Relaxed structures from a DFT study of interstitial H near the interface of monoclinic HfO2(001) on amorphous SiO2

They can include metastable forms and reference structures, such as a clean host or a free molecule. Learned potentials proposed many of the starting structures, and made any amorphous part.

A periodic cell (HHf100O356Si78, charge -1), relaxed in HSE06:
535
Lattice="11.5873 11.5557 0 -11.3424 11.5557 0 0 0 26.6217" pbc="T T T"
O -0.966 1.841 0.117
O 0.526 4.094 0.062
O 2.831 8.643 0.11
O -3.539 8.844 0.097
O 7.952 8.928 0.139
O -8.017 11.33 0.094
O 3.45 11.316 0.076
O -0.827 13.393 0.127
O 0.729 15.625 0.068
O 3.003 20.203 0.093
O 1.117 6.754 0.205
O 1.312 18.306 0.24
O -5.224 15.729 0.327
O 6.307 15.702 0.323
H -3.779 18.02 0.438
O -1.833 5.317 0.515
O 0.561 9.336 0.524
O 2.933 13.848 0.524
O -8.57 13.857 0.52
O -1.643 16.801 0.473
O 0.705 20.867 0.516
O -3.888 11.825 0.63
O 7.569 11.812 0.639
Hf 5.69 11.328 0.694
Hf -5.778 11.421 0.684
O -6.041 7.027 0.77
O 5.263 7.052 0.949
Hf 3.388 6.76 1.03
Hf -1.487 9.049 0.978
Hf 3.634 18.326 0.969
Hf -1.372 20.555 0.973
Hf 0.784 2.239 1.231
Hf 0.928 13.797 1.232
Hf -3.62 16.185 1.236
Hf -3.692 4.485 1.27
Hf 9.242 12.333 1.408
Hf -2.241 12.414 1.424
Hf 4.868 14.732 1.394
Hf -6.609 14.764 1.408
Hf 0.097 5.592 1.592
Hf 6.867 7.822 1.631
Hf -9.062 10.103 1.552
Hf 2.405 10.11 1.558
Hf 0.242 17.139 1.586
Hf -4.659 7.994 1.666
O 3.551 4.852 1.776
O -10.15 11.874 1.784
O 1.325 11.88 1.786
O 8.448 14.239 1.827
O -3.041 14.293 1.82
O 3.758 16.445 1.77
O -5.616 9.737 1.887
O 5.885 9.671 1.863
O -0.858 7.367 2.005
O -0.726 18.895 2.018
O -1.35 10.723 2.4
O 10.122 10.682 2.406
O -5.88 13.001 2.371
O 5.613 13.014 2.389
O -3.722 6.182 2.464
O 0.885 3.788 2.555
O -8.18 8.363 2.571
O 3.252 8.383 2.597
O 1.039 15.337 2.556
O -0.639 1.744 2.749
O 8.618 8.642 2.736
O -2.862 8.691 2.719
O 3.897 10.97 2.743
O -0.512 13.317 2.749
O -3.573 17.651 2.691
O 1.696 6.293 2.787
O -7.614 10.963 2.79
O -5.094 15.589 2.839
O 6.442 15.58 2.839
O 1.825 17.828 2.816
O -1.156 5.125 3.233
O 3.67 14.399 3.232
O 1.235 9.752 3.275
O -3.203 12.144 3.296
O 8.279 12.113 3.297
O -7.814 14.398 3.26
O -0.984 16.681 3.258
O 1.372 21.293 3.273
O -5.573 7.588 3.494
O 5.935 7.569 3.536
Hf 2.619 4.61 3.697
Hf -1.982 6.989 3.708
Hf 4.888 9.317 3.698
Hf -6.628 9.353 3.744
Hf -11.128 11.554 3.656
Hf 0.333 11.565 3.652
Hf 7.27 13.836 3.689
Hf -4.191 13.891 3.671
Hf 2.753 16.167 3.692
Hf -1.85 18.522 3.743
Hf -7.365 12.607 4.037
Hf 4.107 12.593 4.026
Hf 1.775 7.949 4.137
Hf -2.803 10.325 4.09
Hf 8.672 10.284 4.09
Hf 1.896 19.488 4.131
Hf -0.611 3.352 4.161
Hf -5.147 5.694 4.176
Hf -0.479 14.915 4.165
Hf -5.02 17.237 4.236
O -9.408 12.337 4.423
O 2.067 12.341 4.41
O -2.61 3.044 4.517
O 4.306 5.399 4.491
O -4.811 10.047 4.456
O 6.668 10.047 4.456
O -2.482 14.614 4.527
O 4.449 16.948 4.486
O -0.241 7.567 4.562
O -0.1 19.117 4.582
O -0.924 10.559 5.047
O -5.477 12.887 5.04
O 5.992 12.871 5.048
O 1.3 3.632 5.11
O -3.249 5.938 5.121
O 10.552 10.552 5.053
O 1.437 15.193 5.11
O 3.649 8.242 5.164
O -7.816 8.252 5.162
O -3.101 17.493 5.221
O -0.315 1.47 5.342
O 4.388 10.709 5.327
O -0.182 13.021 5.343
O 2.046 6.08 5.407
O -2.514 8.392 5.371
O -7.083 10.722 5.354
O -4.727 15.339 5.405
O 6.727 15.338 5.395
O 2.194 17.632 5.42
O -2.38 19.946 5.39
O 1.365 8.982 5.919
O -3.182 11.304 5.929
O 8.287 11.293 5.931
O -7.745 13.59 5.92
O 3.727 13.597 5.904
O 1.496 20.532 5.925
O -0.969 4.39 5.96
O -0.831 15.929 5.984
O -5.506 6.597 6.054
O 5.952 6.584 6.102
Hf 1.595 1.738 6.284
Hf -2.984 4.059 6.346
Hf -0.611 8.626 6.333
Hf -5.178 10.972 6.291
Hf 6.287 10.96 6.284
Hf 1.726 13.294 6.278
Hf -0.479 20.178 6.345
Hf 3.919 6.363 6.373
Hf -2.849 15.619 6.368
Hf 4.055 17.915 6.375
Hf -8.353 9.658 6.745
Hf 3.122 9.658 6.73
Hf -1.434 11.977 6.712
Hf 10.026 11.973 6.708
Hf -6.023 14.307 6.719
Hf 5.444 14.306 6.716
Hf 0.771 5.067 6.784
Hf -3.763 7.354 6.788
Hf 0.905 16.622 6.793
Hf -3.631 18.9 6.818
O -9.326 11.445 7.049
O 2.145 11.446 7.04
O 4.354 4.528 7.139
O -4.749 9.129 7.102
O 6.714 9.122 7.104
O -2.363 13.789 7.148
O 9.094 13.794 7.135
O 4.49 16.089 7.143
O -0.152 6.86 7.234
O -0.022 18.412 7.248
O -0.584 10.28 7.644
O 1.649 3.359 7.718
O -5.13 12.608 7.666
O 6.336 12.606 7.663
O 1.78 14.91 7.718
O -0.461 21.836 7.652
O -2.893 5.66 7.773
O -7.46 7.962 7.77
O 4.002 7.963 7.773
O -2.76 17.204 7.825
O -6.675 10.523 7.936
O 4.786 10.523 7.925
O 0.108 1.291 7.952
O 2.448 5.922 8.036
O -2.11 8.197 8.031
O 0.234 12.844 7.951
O -4.317 15.18 8.006
O 7.148 15.183 7.997
O 2.579 17.475 8.044
O -1.981 19.747 8.043
O 2.013 9.302 8.501
O -2.512 11.637 8.522
O 8.957 11.641 8.525
O -7.057 13.989 8.547
O 4.408 13.987 8.541
O 2.135 20.857 8.511
O -0.311 4.71 8.621
O -0.174 16.265 8.636
O -4.796 7.038 8.682
O 6.678 7.041 8.708
Hf -5.793 8.81 8.936
Hf 5.67 8.808 8.935
Hf -10.373 11.114 8.874
Hf 1.097 11.11 8.867
Hf -3.426 13.427 8.905
Hf 8.037 13.427 8.899
Hf 3.324 4.207 8.967
Hf 3.45 15.762 8.97
Hf -1.231 6.515 9.061
Hf -1.104 18.067 9.077
Hf -6.635 12.154 9.286
Hf 4.832 12.151 9.28
Hf 0.162 2.895 9.371
Hf -4.362 5.208 9.433
Hf 2.493 7.559 9.445
Hf -2.083 9.833 9.354
Hf 9.384 9.834 9.358
Hf 0.288 14.446 9.373
Hf -4.235 16.762 9.452
Hf 2.619 19.112 9.452
O -4.07 9.539 9.729
O 7.395 9.547 9.724
O -8.631 11.812 9.67
O 2.835 11.812 9.665
O -1.825 2.44 9.873
O 0.529 7.108 9.918
O -1.7 13.993 9.878
O -6.247 16.45 9.862
O 5.221 16.45 9.861
O 0.66 18.66 9.931
O -0.206 10.133 10.2
O -0.081 21.689 10.207
O 2.021 3.179 10.308
O -4.752 12.399 10.26
O 6.714 12.398 10.255
O 2.149 14.734 10.307
O -2.502 5.382 10.403
O -7.035 7.738 10.393
O 4.424 7.738 10.392
O -2.376 16.946 10.437
O 0.468 0.993 10.549
O -6.321 10.229 10.515
O 5.141 10.228 10.509
O 0.594 12.545 10.547
O -3.997 14.847 10.541
O 7.462 14.848 10.533
O 2.831 5.6 10.633
O 2.961 17.155 10.636
O -1.769 7.915 10.727
O -1.642 19.476 10.73
O 2.111 8.837 11.104
O 8.974 10.948 11.142
O -2.492 10.952 11.138
O -7.021 13.176 11.072
O 4.445 13.174 11.067
O 2.24 20.394 11.108
O -0.211 3.872 11.255
O -0.082 15.417 11.261
O -4.748 6.119 11.515
Hf -9.018 12.764 11.524
Hf 2.449 12.763 11.521
O -4.632 17.668 11.523
Hf -2.246 3.627 11.585
Hf 4.707 5.924 11.621
Hf -4.399 10.457 11.601
Hf 7.067 10.452 11.599
Hf -2.117 15.176 11.595
Hf 4.835 17.481 11.622
Hf 0.117 8.252 11.703
Hf 0.246 19.81 11.708
Hf -0.706 11.533 11.826
Hf 10.759 11.532 11.831
Hf -5.21 13.755 11.797
Hf 6.256 13.752 11.79
Hf -7.608 9.467 11.899
Hf 3.854 9.464 11.893
Hf 1.555 4.59 12.027
Hf 1.685 16.144 12.025
O -8.438 11.141 12.35
O 3.025 11.139 12.346
Hf -3.052 7.027 12.374
O 7.526 8.747 12.361
O -3.935 8.757 12.372
Hf -2.924 18.575 12.368
O -6.333 15.41 12.494
O 5.135 15.409 12.488
O 1.461 6.874 12.569
O 1.591 18.433 12.574
O -0.446 9.837 12.707
O -0.321 21.394 12.714
O 2.541 2.888 12.845
O -1.707 13.199 12.805
O 9.759 13.202 12.801
O 2.667 14.442 12.845
O -4.138 12.225 12.883
O 7.327 12.224 12.879
O -7.454 7.709 13
O 4.003 7.709 12.997
O -3.728 14.623 13.049
O 7.738 14.624 13.041
O -2.113 4.939 13.09
O -6.004 10.504 13.089
O 5.459 10.502 13.084
O -1.983 16.484 13.101
O -0.984 7.07 13.174
O -10.652 12.206 13.155
O 0.81 12.204 13.153
O -0.853 18.618 13.159
O 3.285 5.389 13.267
O 3.415 16.945 13.268
Si -7.347 14.657 13.54
Si 4.123 14.658 13.537
Si 2.715 6.88 13.583
O -6.563 13.152 13.602
O 4.902 13.151 13.599
Si 8.37 13.257 13.644
O 0.61 16.333 13.649
Si 2.845 18.436 13.587
O 0.475 4.78 13.652
Si -3.096 13.257 13.65
Si -0.876 5.582 13.934
Si -0.742 17.135 13.926
Si -6.311 11.605 14.234
Si 5.153 11.603 14.229
O 1.601 9.816 14.264
O 1.727 21.372 14.269
O -3.415 6.917 14.352
O -3.264 18.476 14.351
Si -10.643 11.273 14.463
Si 0.817 11.271 14.461
O 2.305 7.401 15.061
O -7.543 11.05 15.075
O -0.685 11.003 15.061
O 3.921 11.048 15.071
O 10.785 11.009 15.065
O -7.458 15.062 15.055
O 4.02 15.07 15.05
O 2.433 18.957 15.066
O -3.151 13.234 15.274
O 8.315 13.233 15.268
O -5.212 11.805 15.388
O 6.253 11.803 15.383
O -1.048 5.39 15.536
Si 1.614 8.792 15.53
O -0.907 16.951 15.526
Si 1.74 20.348 15.535
O -2.499 9.075 15.559
O 8.968 9.092 15.559
O -9.835 11.954 15.715
O 1.627 11.953 15.712
Si -3.266 7.643 15.761
Si -3.118 19.202 15.761
O 0.07 8.632 15.949
Si -1.115 9.75 16.006
O 0.194 20.191 15.953
Si -0.988 21.313 16.01
Si -4.46 12.941 16.236
Si 7.007 12.937 16.231
Si -8.57 11.121 16.3
Si 2.893 11.119 16.295
O -4.722 7.877 16.401
O 6.764 7.852 16.399
O -5.353 14.294 16.442
O 6.118 14.291 16.44
Si -6.748 15.136 16.488
Si 4.725 15.135 16.486
O -9.011 9.593 16.68
O 2.449 9.593 16.675
O 4.756 5.158 16.769
O 4.885 16.711 16.779
O -2.502 6.838 16.973
O -2.328 18.42 16.971
Si -1.248 5.833 17.073
Si -1.086 17.396 17.06
O -1.238 10.296 17.503
O 10.236 10.303 17.509
O -7.823 14.523 17.514
O 3.646 14.517 17.504
O 0.069 6.601 17.608
O 4.551 7.716 17.605
O -7.939 11.877 17.565
O 3.527 11.872 17.561
O 0.254 18.132 17.589
O -6.904 7.704 17.659
O -4.144 12.329 17.697
O 7.324 12.322 17.69
Si -5.395 8.313 17.784
Si 6.065 8.304 17.763
Si 4.145 6.167 17.886
O -5.16 9.898 17.893
O 6.317 9.887 17.872
Si 4.307 17.701 17.928
O 2.557 6.03 18.025
O 2.727 17.549 18.118
O -1.456 4.645 18.2
O -1.31 16.196 18.165
Si -8.274 13.244 18.372
Si 3.196 13.241 18.366
O 1.496 1.704 18.698
Si -4.436 11.083 18.721
Si 7.03 11.072 18.709
O 1.622 13.261 18.689
Si 1.169 6.375 18.756
Si 1.311 17.917 18.781
Si -1.402 10.573 19.069
Si 10.063 10.574 19.074
O -4.818 7.675 19.172
O 6.608 7.659 19.158
O 4.849 5.69 19.252
O 5.078 17.21 19.257
O -2.997 10.686 19.37
O 8.466 10.682 19.368
O -0.598 11.918 19.431
O 10.86 11.922 19.443
O 1.332 7.702 19.643
Si -0.644 15.913 19.646
Si -0.756 4.364 19.669
O 0.656 5.159 19.689
O -7.372 13.282 19.691
O 4.099 13.282 19.684
O 0.762 16.717 19.71
O 1.449 19.256 19.654
Si 0.506 13.014 19.839
Si 0.381 1.458 19.851
O -0.713 9.378 19.921
O -5.508 11.401 19.881
O 5.948 11.384 19.863
O -0.592 20.934 19.927
O -0.451 2.823 19.994
Si -5.335 6.42 20.047
Si 6.069 6.403 20.022
O -0.332 14.374 19.978
O -4.064 16.918 20.207
O -4.097 5.435 20.307
Si 0.731 8.912 20.501
O -9.645 10.114 20.46
O 1.824 10.117 20.452
Si 0.848 20.465 20.511
Si 4.946 12.344 20.68
Si -6.525 12.351 20.691
O -1.61 16.41 20.838
O -1.674 4.868 20.903
O -10.161 12.544 21.2
O 1.307 12.549 21.189
Si -3.081 16.577 21.445
Si -3.139 5.014 21.538
O -6.007 6.817 21.474
O 5.442 6.811 21.464
O 3.803 11.548 21.546
O -5.524 13.292 21.518
O 5.965 13.279 21.495
Si -9.266 11.229 21.588
Si 2.2 11.234 21.58
O -7.664 11.544 21.551
O 5.366 15.748 22.008
O -6.158 15.76 22.018
O 0.55 8.481 22.053
O 7.885 15.15 22.141
O -3.625 15.184 22.127
O 0.669 20.034 22.063
Si 6.388 14.548 22.378
Si -5.115 14.577 22.384
O -3.124 17.848 22.463
Si 5.033 5.719 22.588
Si 5.167 17.257 22.573
O -3.17 6.207 22.656
O -9.741 10.6 23.024
O 1.715 10.611 23.014
O 3.681 17.374 23.129
O 3.557 5.878 23.16
Si 0.735 9.345 23.406
Si 0.872 20.887 23.422
O -5.445 5.863 23.848
O -5.292 17.42 23.83
O -0.704 9.835 23.922
O -5.28 14.032 23.907
O 6.22 13.988 23.895
Si -3.874 18.166 23.884
Si -4.053 6.635 23.965
O -0.558 21.378 23.959
O -4.337 8.196 24.228
O 7.207 8.144 24.291
O -1.2 12.271 24.341
O 10.261 12.263 24.338
O -0.241 2.996 24.432
O 1.716 4.657 24.36
O -0.145 14.568 24.449
O 1.932 16.056 24.358
O -3.19 10.436 24.487
O 8.291 10.428 24.493
Si 3.216 5.184 24.594
O 1.31 8.431 24.603
O -7.811 13 24.597
O 3.678 13.003 24.593
Si 3.389 16.683 24.577
O 1.458 19.962 24.605
O -0.734 5.519 24.762
Si -1.662 10.782 24.797
Si 9.814 10.774 24.812
O -0.413 17.142 24.791
Si -6.531 13.997 24.911
Si 4.981 13.965 24.916
O 4.376 15.449 24.944
O -7.188 15.456 24.921
O -2.976 17.423 24.984
Si 0.338 4.365 25.073
Si 0.536 15.894 25.082
Si -0.371 1.62 25.22
Si -0.246 13.184 25.224
O -3.296 6.055 25.271
Si -4.192 9.433 25.285
Si 7.305 9.418 25.308
O -5.521 10.214 25.71
O 5.95 10.187 25.687
O -10.212 12.639 25.675
O 1.269 12.663 25.67
Si -1.591 17.737 25.731
O 3.541 17.733 25.732
Si -1.768 6.238 25.769
O 3.402 6.192 25.774
O -1.323 7.746 26.006
Si -8.577 12.66 25.987
Si 2.908 12.658 25.98
O -1.232 19.263 26.018
Si 1.335 8.239 26.201
Si 1.502 19.778 26.205
O -1.501 10.767 26.408
O 9.985 10.772 26.427
O -6.134 13.389 26.377
O 5.359 13.365 26.386
